Relaxed surfaces of TbLuBr3 (C2/m)

Miller indices refer to the conventional cell with roughly a = 15.9 Å, b = 3.9 Å, c = 10.5 Å, beta = 118.7°. A slab's termination, or an adsorbate's site, needn't be the most stable one. Unless it was free, the lattice is the bulk crystal's, which may come from another functional.

A (001) slab (12 Br, 4 Lu and 4 Tb atoms), relaxed in r2SCAN+rVV10:
20
Lattice="3.8509 0 0 -1.9254 8.0798 0 0 0 33.8618" pbc="T T F"
Br 0 1.218 8.02
Br 0 5.981 9.762
Lu 1.925 0.622 9.907
Br 1.925 3.079 11.131
Tb 1.925 6.494 11.937
Tb 0 1.58 12.813
Br 0 4.989 13.464
Br 1.925 2.128 14.885
Lu 0 7.392 14.965
Br 0 5.13 16.835
Br 0 0.023 17.027
Lu 1.925 5.84 18.897
Br 1.925 3.024 18.977
Br 0 0.163 20.398
Tb 0 3.572 21.049
Tb 0 6.738 21.925
Br 1.925 2.073 22.731
Lu 1.925 4.53 23.955
Br 1.925 7.251 24.1
Br 0 3.934 25.842

A (100) slab (12 Br, 4 Lu and 4 Tb atoms), relaxed in r2SCAN+rVV10:
20
Lattice="3.8509 0 0 0 10.5027 0 0 0 28.8562" pbc="T T F"
Br 1.925 3.06 7.668
Br 0 9.793 7.832
Lu 1.925 0.752 9.185
Tb 0 3.69 9.804
Br 1.925 5.795 10.242
Br 1.925 9.764 11.481
Tb 0 1.392 12.127
Lu 1.925 4.502 12.786
Br 0 6.637 13.166
Br 1.925 2.047 14.176
Br 0 9.643 14.68
Br 1.925 5.053 15.69
Lu 0 7.189 16.07
Tb 1.925 10.299 16.729
Br 0 1.927 17.375
Br 0 5.896 18.615
Tb 1.925 8 19.052
Lu 0 0.436 19.671
Br 1.925 1.897 21.024
Br 0 8.631 21.188

A (10-1) slab (18 Br, 6 Lu and 6 Tb atoms), relaxed in r2SCAN+rVV10:
30
Lattice="3.8509 0 0 0 14.3153 0 0 0 32.912" pbc="T T F"
Br 1.925 14.233 7.977
Br 0 3.617 8.672
Lu 1.925 1.977 9.794
Tb 0 13.32 10.022
Br 1.925 11.197 10.136
Br 1.925 3.144 12.279
Tb 0 0.926 12.667
Br 1.925 9.188 12.874
Lu 1.925 12.113 12.857
Br 0 6.215 13.168
Br 1.925 0.019 14.606
Lu 0 8.423 14.906
Br 0 11.349 14.913
Tb 1.925 5.298 15.11
Br 0 3.144 15.312
Br 0 9.281 17.6
Tb 1.925 7.128 17.802
Br 0 1.076 17.999
Lu 0 4.002 18.006
Br 1.925 12.407 18.306
Br 0 6.21 19.744
Br 1.925 3.237 20.038
Lu 1.925 0.313 20.055
Tb 0 11.5 20.245
Br 1.925 9.281 20.633
Br 1.925 1.228 22.776
Tb 0 13.421 22.89
Lu 1.925 10.448 23.118
Br 0 8.808 24.24
Br 1.925 12.508 24.935

A (40-1) slab (18 Br, 6 Lu and 6 Tb atoms), relaxed in r2SCAN+rVV10:
30
Lattice="3.8509 0 0 1.9254 18.4391 0 0 0 29.7505" pbc="T T F"
Br 1.925 6.937 7.712
Br 1.925 10.447 9.027
Br 3.851 3.524 9.317
Tb 3.851 8.34 9.447
Lu 1.925 5.393 10.004
Br 3.851 12.402 11.38
Br 3.851 15.83 11.65
Lu 1.925 10.275 11.871
Tb 3.851 7.126 12.471
Br 1.925 4.908 12.692
Br 1.925 0.8 13.055
Tb 1.925 17.109 13.381
Lu 3.851 14.032 13.852
Br 1.925 8.531 14.097
Br 1.925 11.899 14.311
Br 3.851 2.642 15.44
Br 3.851 6.01 15.654
Lu 1.925 0.508 15.898
Tb 1.925 15.871 16.369
Br 3.851 13.741 16.695
Br 3.851 9.633 17.058
Tb 1.925 7.414 17.28
Lu 3.851 4.265 17.88
Br 3.851 17.15 18.101
Br 1.925 2.139 18.371
Lu 3.851 9.147 19.747
Tb 1.925 6.2 20.304
Br 1.925 11.016 20.434
Br 3.851 4.094 20.723
Br 3.851 7.603 22.038

A (40-3) slab (24 Br, 8 Lu and 8 Tb atoms), relaxed in r2SCAN+rVV10:
40
Lattice="3.8509 0 0 1.9254 23.0052 0 0 0 31.4697" pbc="T T F"
Br 1.925 10.389 7.645
Br 1.925 6.957 9.091
Br 3.851 13.844 9.119
Tb 3.851 9.054 9.446
Lu 1.925 12.004 9.868
Br 3.851 1.403 10.959
Br 1.925 4.394 11.326
Lu 1.925 7.255 11.947
Br 1.925 21.021 12.324
Tb 3.851 10.354 12.445
Br 1.925 12.607 12.545
Tb 1.925 0.128 12.701
Lu 3.851 3.206 13.149
Br 3.851 6.065 13.784
Br 1.925 9.044 14.136
Br 3.851 15.431 14.087
Br 1.925 18.395 14.498
Lu 1.925 21.244 15.163
Br 3.851 11.938 15.501
Tb 1.925 1.328 15.711
Tb 1.925 14.087 15.759
Br 3.851 3.477 15.969
Lu 3.851 17.177 16.306
Br 3.851 20.025 16.972
Br 1.925 6.372 17.334
Br 1.925 22.99 17.382
Br 3.851 9.351 17.686
Lu 3.851 12.209 18.32
Tb 1.925 15.287 18.768
Br 1.925 2.808 18.925
Tb 3.851 5.061 19.025
Br 3.851 17.4 19.146
Lu 1.925 8.161 19.523
Br 1.925 11.022 20.143
Br 3.851 14.013 20.511
Lu 1.925 3.411 21.602
Tb 3.851 6.361 22.024
Br 3.851 1.571 22.351
Br 1.925 8.459 22.379
Br 1.925 5.027 23.825

A (30-1) slab (24 Br, 8 Lu and 8 Tb atoms), relaxed in r2SCAN+rVV10:
40
Lattice="3.8509 0 0 0 27.4657 0 0 0 29.5221" pbc="T T F"
Br 1.925 8.179 7.725
Br 1.925 11.839 8.527
Tb 0 9.815 9.244
Br 0 5.03 9.793
Lu 1.925 6.976 10.213
Br 0 17.523 10.349
Br 0 14.104 10.583
Br 0 21.091 11.227
Lu 1.925 12.073 11.368
Tb 1.925 19.04 11.879
Tb 0 9.042 12.409
Lu 0 16.077 12.8
Br 1.925 6.877 12.943
Br 1.925 26.73 12.995
Br 1.925 23.304 13.278
Br 1.925 14.032 13.557
Br 1.925 10.667 13.816
Br 1.925 2.855 13.871
Lu 0 21.261 14.075
Tb 0 0.792 14.508
Tb 1.925 18.277 15.014
Lu 1.925 25.273 15.447
Br 0 8.402 15.706
Br 0 16.214 15.651
Br 0 5.037 15.965
Br 0 23.231 16.244
Br 0 19.805 16.527
Br 0 12.192 16.579
Lu 1.925 2.992 16.722
Tb 1.925 10.027 17.113
Tb 0 0.03 17.644
Lu 0 6.996 18.154
Br 1.925 25.444 18.295
Br 1.925 4.966 18.939
Br 1.925 1.546 19.173
Lu 0 12.093 19.309
Br 1.925 14.039 19.729
Tb 1.925 9.254 20.278
Br 0 7.23 20.995
Br 0 10.89 21.797

A (60-1) slab (30 Br, 10 Lu and 10 Tb atoms), relaxed in r2SCAN+rVV10 with the first 28 atoms held:
50
Lattice="3.8509 0 0 1.9254 28.4303 0 0 0 32.2797" pbc="T T F"
Tb 1.925 25.071 12.137
Br 3.851 27.227 12.137
Lu 1.925 8.325 12.269
Br 3.851 13.775 12.892
Br 1.925 6.27 14.186
Br 3.851 0.318 14.729
Tb 1.925 14.896 14.738
Br 3.851 17.052 14.738
Lu 3.851 11.719 14.809
Br 1.925 9.552 14.95
Br 3.851 21.248 14.941
Tb 1.925 23.404 14.941
Lu 3.851 26.58 14.87
Br 3.851 3.6 15.493
Br 3.851 24.524 16.787
Tb 1.925 4.72 17.339
Br 3.851 6.876 17.339
Br 1.925 18.573 17.33
Lu 3.851 1.544 17.41
Br 3.851 11.072 17.542
Tb 1.925 13.228 17.542
Lu 3.851 16.405 17.471
Br 3.851 27.806 17.551
Br 1.925 21.854 18.094
Br 3.851 14.349 19.388
Lu 1.925 19.799 20.011
Br 3.851 0.897 20.143
Tb 1.925 3.053 20.143
Br 1.925 5.618 7.667
Br 3.851 2.009 8.777
Br 1.925 8.913 9.478
Tb 3.851 6.766 9.582
Lu 1.925 3.766 9.718
Br 3.851 23.919 10.234
Br 1.925 20.293 11.38
Br 3.851 10.478 12.111
Br 1.925 2.9 12.32
Lu 3.851 22.066 12.292
Tb 3.851 5.123 12.393
Tb 3.851 23.001 19.887
Lu 3.851 6.058 19.988
Br 1.925 25.224 19.96
Br 3.851 17.646 20.168
Br 1.925 7.831 20.899
Br 3.851 4.205 22.046
Lu 1.925 24.358 22.562
Tb 3.851 21.358 22.698
Br 1.925 19.211 22.802
Br 3.851 26.115 23.503
Br 1.925 22.506 24.613

A (60-1) slab (42 Br, 14 Lu and 14 Tb atoms), relaxed in r2SCAN+rVV10 with the first 38 atoms held:
70
Lattice="3.8509 0 0 1.9254 28.4303 0 0 0 37.4817" pbc="T T F"
Br 3.851 0.318 14.729
Tb 1.925 14.896 14.738
Br 3.851 17.052 14.738
Lu 3.851 11.719 14.809
Br 1.925 9.552 14.95
Br 3.851 21.248 14.941
Tb 1.925 23.404 14.941
Lu 3.851 26.58 14.87
Br 3.851 3.6 15.493
Br 3.851 24.524 16.787
Tb 1.925 4.72 17.339
Br 3.851 6.876 17.339
Br 1.925 18.573 17.33
Lu 3.851 1.544 17.41
Br 3.851 11.072 17.542
Tb 1.925 13.228 17.542
Lu 3.851 16.405 17.471
Br 3.851 27.806 17.551
Br 1.925 21.854 18.094
Br 3.851 14.349 19.388
Br 1.925 8.397 19.931
Tb 3.851 22.975 19.94
Br 1.925 25.131 19.94
Lu 1.925 19.799 20.011
Br 3.851 0.897 20.143
Tb 1.925 3.053 20.143
Lu 3.851 6.229 20.072
Br 3.851 17.631 20.152
Br 1.925 11.679 20.695
Br 3.851 4.173 21.989
Tb 3.851 12.799 22.541
Br 1.925 14.956 22.541
Br 3.851 26.652 22.532
Lu 1.925 9.623 22.612
Br 1.925 19.151 22.744
Tb 3.851 21.308 22.744
Lu 1.925 24.484 22.673
Br 3.851 7.455 22.753
Br 1.925 5.585 7.714
Br 3.851 1.981 8.838
Br 1.925 8.883 9.508
Tb 3.851 6.737 9.625
Lu 1.925 3.741 9.772
Br 3.851 23.908 10.243
Br 1.925 20.281 11.392
Br 3.851 10.482 12.123
Br 3.851 27.217 12.08
Tb 1.925 25.069 12.151
Lu 1.925 8.306 12.297
Lu 3.851 22.058 12.294
Br 1.925 2.89 12.372
Tb 3.851 5.114 12.45
Br 3.851 13.838 12.874
Br 1.925 6.271 14.251
Br 1.925 1.502 23.231
Br 1.925 22.365 24.608
Tb 3.851 2.659 25.032
Br 1.925 4.883 25.11
Lu 1.925 14.145 25.188
Lu 3.851 27.897 25.184
Tb 3.851 11.135 25.331
Br 1.925 8.986 25.401
Br 1.925 25.721 25.359
Br 3.851 15.922 26.09
Br 1.925 12.295 27.239
Lu 1.925 4.032 27.71
Tb 3.851 1.035 27.857
Br 3.851 27.321 27.974
Br 3.851 5.792 28.644
Br 1.925 2.188 29.768

A (111) slab (24 Br, 8 Lu and 8 Tb atoms), relaxed in r2SCAN+rVV10:
40
Lattice="8.306 0 0 -4.187 10.4005 0 0 0 27.4389" pbc="T T F"
Br 2.13 9.245 7.267
Br 4.724 6.515 7.434
Br 2.111 0.341 7.478
Tb 5.869 1.252 8.604
Lu 4.453 9.056 8.73
Tb 0.621 2.272 8.966
Br 3.957 3.358 9.106
Lu 6.296 4.941 9.158
Br 0.712 5.13 9.571
Br -1.63 7.843 10.006
Br 3.162 8.062 10.953
Br 4.901 0.243 11.093
Br 1.672 2.071 11.62
Lu 7.654 0.47 11.789
Tb 5.004 3.022 11.899
Tb -0.228 4.138 12.212
Lu 5.437 6.68 12.377
Br 3.099 5.119 12.543
Br -0.153 6.9 13.032
Br -2.667 9.447 13.194
Br 2.323 9.85 14.245
Br 3.995 1.997 14.407
Br 0.744 3.778 14.896
Lu 6.711 2.217 15.062
Tb 4.071 4.759 15.227
Tb -1.161 5.875 15.54
Lu 4.494 8.427 15.65
Br 2.171 6.826 15.819
Br -1.058 8.654 16.346
Br 0.68 0.835 16.486
Br 5.473 1.054 17.433
Br 3.13 3.766 17.868
Lu 5.852 3.956 18.281
Br -0.114 5.538 18.333
Tb 3.222 6.625 18.473
Lu 3.509 10.242 18.709
Tb -2.027 7.645 18.834
Br -0.882 2.382 20.005
Br 1.732 8.556 19.961
Br -2.474 10.052 20.172

A (310) slab (24 Br, 8 Lu and 8 Tb atoms), relaxed in r2SCAN+rVV10:
40
Lattice="9.9322 0 0 -5.741 9.6302 0 0 0 28.0724" pbc="T T F"
Br 1.091 1.329 7.401
Br -1.74 8.541 8.091
Tb -0.18 3.342 8.857
Br -2.473 5.055 8.931
Br 4.41 3.082 9.164
Lu 2.747 0.985 9.577
Lu -0.646 6.821 10.053
Tb 2.341 4.53 10.478
Br 8.132 1.707 10.557
Br -4.789 9.069 10.984
Br 1.695 7.22 11.427
Br -1.166 9.457 11.401
Tb -2.385 4.264 11.795
Br 5.097 5.805 11.831
Lu 0.471 2.058 12.271
Lu -2.917 7.688 12.909
Br 2.38 3.871 13.26
Tb 0.12 5.632 13.415
Br 5.864 2.614 13.461
Br 8.668 0.477 13.935
Br 2.234 0.615 14.138
Br -0.703 8.108 14.611
Tb 5.041 5.089 14.657
Br 2.781 6.85 14.813
Lu 8.078 3.033 15.163
Lu 4.69 8.664 15.801
Br 0.064 4.917 16.241
Tb -2.386 6.458 16.277
Br 3.467 3.502 16.645
Br 6.327 1.264 16.671
Br 0.018 1.653 17.089
Br -2.971 9.015 17.516
Tb 2.82 6.192 17.595
Lu 5.807 3.901 18.019
Lu 8.155 0.107 18.496
Br 0.752 7.639 18.908
Br -2.298 5.667 19.142
Tb 5.341 7.379 19.215
Br 6.901 2.181 19.981
Br 4.07 9.392 20.672

A (11-2) slab (24 Br, 8 Lu and 8 Tb atoms), relaxed in r2SCAN+rVV10:
40
Lattice="8.306 0 0 -1.5089 11.1096 0 0 0 27.6241" pbc="T T F"
Br 7.021 2.165 7.041
Br 0.575 5.952 8.312
Br 4.433 8.316 8.75
Tb 5.555 11.037 8.734
Br 2.422 2.67 8.873
Lu -0.205 3.373 9.229
Lu 7.048 7.751 9.492
Br 5.791 4.987 9.657
Tb 1.765 0.127 9.877
Br 4.862 0.242 10.587
Br 1.111 8.594 10.681
Tb 4.321 8.827 11.674
Br 0.12 3.848 11.917
Br 3.399 6.112 11.997
Lu 7.204 1.167 12.064
Lu 6.116 5.666 12.487
Br 1.648 0.72 12.639
Br 5.009 2.986 12.699
Tb -0.924 9.129 12.801
Br 0.119 6.613 13.783
Br 2.491 9.236 13.841
Tb 3.535 6.72 14.823
Br 7.416 1.753 14.925
Br 2.471 4.019 14.985
Lu 4.8 10.183 15.137
Lu 5.221 3.572 15.56
Br -0.789 9.737 15.627
Br 3.999 0.891 15.707
Tb 6.595 7.022 15.95
Br 1.5 7.255 16.943
Br 7.563 4.498 17.037
Tb 2.354 4.612 17.747
Br 5.125 10.861 17.967
Lu 3.868 8.098 18.133
Lu 4.324 1.366 18.395
Br 1.697 2.07 18.751
Tb 5.362 4.812 18.89
Br 6.483 7.533 18.874
Br 2.035 9.896 19.312
Br 5.405 2.575 20.583

A (30-2) slab (30 Br, 10 Lu and 10 Tb atoms), relaxed in r2SCAN+rVV10:
50
Lattice="3.8509 0 0 0 32.2215 0 0 0 30.831" pbc="T T F"
Br 1.925 9.328 7.612
Br 1.925 5.779 8.735
Tb 0 7.834 9.284
Br 0 12.633 9.399
Lu 1.925 10.731 9.975
Br 0 0.075 10.069
Br 1.925 3.018 10.72
Br 0 28.796 11.105
Lu 1.925 5.809 11.607
Tb 1.925 30.863 11.684
Br 1.925 23.043 12.292
Lu 0 1.662 12.422
Tb 0 8.851 12.39
Br 1.925 11.085 12.696
Br 0 25.97 13.013
Br 0 4.451 13.323
Br 1.925 19.505 13.284
Tb 0 21.573 13.865
Br 1.925 7.387 13.951
Lu 0 28.741 13.955
Br 0 13.76 14.501
Lu 1.925 24.577 14.696
Tb 1.925 31.769 14.793
Br 1.925 16.677 15.197
Br 0 1.664 15.254
Br 0 10.148 15.577
Br 1.925 27.356 15.634
Tb 1.925 12.264 16.038
Lu 1.925 19.456 16.135
Br 0 30.273 16.33
Br 1.925 4.424 16.88
Lu 0 15.292 16.876
Tb 0 22.46 16.966
Br 0 7.36 17.508
Br 1.925 24.528 17.547
Br 0 18.062 17.818
Br 1.925 0.726 18.135
Tb 0 2.96 18.441
Lu 0 10.149 18.409
Br 1.925 20.99 18.539
Tb 1.925 13.169 19.147
Lu 1.925 6.003 19.224
Br 0 15.237 19.726
Br 1.925 8.793 20.111
Br 0 11.736 20.762
Lu 1.925 1.08 20.856
Br 0 31.4 21.432
Tb 0 3.977 21.547
Br 1.925 6.033 22.096
Br 1.925 2.483 23.219

A (31-3) slab (30 Br, 10 Lu and 10 Tb atoms), relaxed in r2SCAN+rVV10:
50
Lattice="9.9322 0 0 0.9777 11.1689 0 0 0 29.8502" pbc="T T F"
Br 7.67 0.529 7.455
Br 6.021 7.158 8.585
Tb 7.616 9.578 8.991
Br 9.78 3.889 9.409
Br 6.286 3.64 9.673
Lu 8.202 1.578 9.91
Lu 8.118 6.082 10.044
Br 5.12 10.304 10.162
Br 0.643 0.315 10.378
Tb 10.1 9.163 11.015
Br 3.62 5.383 11.167
Tb 5.283 7.742 11.423
Br 10.116 6.423 11.926
Br 4.2 1.939 12.25
Lu 7.014 10.809 12.259
Lu 5.857 4.3 12.495
Br 7.773 2.013 12.583
Br 2.832 8.631 12.674
Tb 7.78 7.408 13.441
Br 9.312 9.853 13.645
Br 1.368 3.518 13.709
Tb 2.921 5.961 13.911
Br 7.809 4.731 14.495
Br 1.933 0.153 14.785
Lu 4.763 9.055 14.804
Lu 3.619 2.51 15.046
Br 5.471 0.242 15.065
Br 10.505 6.834 15.356
Tb 5.462 5.604 15.939
Br 7.015 8.047 16.141
Br 9.003 1.712 16.206
Tb 0.602 4.156 16.409
Br 5.551 2.933 17.176
Br 10.542 9.552 17.267
Lu 2.525 7.265 17.356
Lu 1.368 0.756 17.592
Br 4.182 9.625 17.6
Br 8.198 5.142 17.924
Tb 3.099 3.822 18.427
Br 4.762 6.182 18.684
Tb 8.215 2.402 18.835
Br 6.762 0.08 19.472
Br 3.262 1.261 19.688
Lu 10.196 5.483 19.807
Lu 10.112 9.987 19.94
Br 2.096 7.925 20.177
Br 8.535 7.676 20.441
Tb 0.766 1.986 20.859
Br 2.361 4.407 21.266
Br 10.645 11.035 22.395
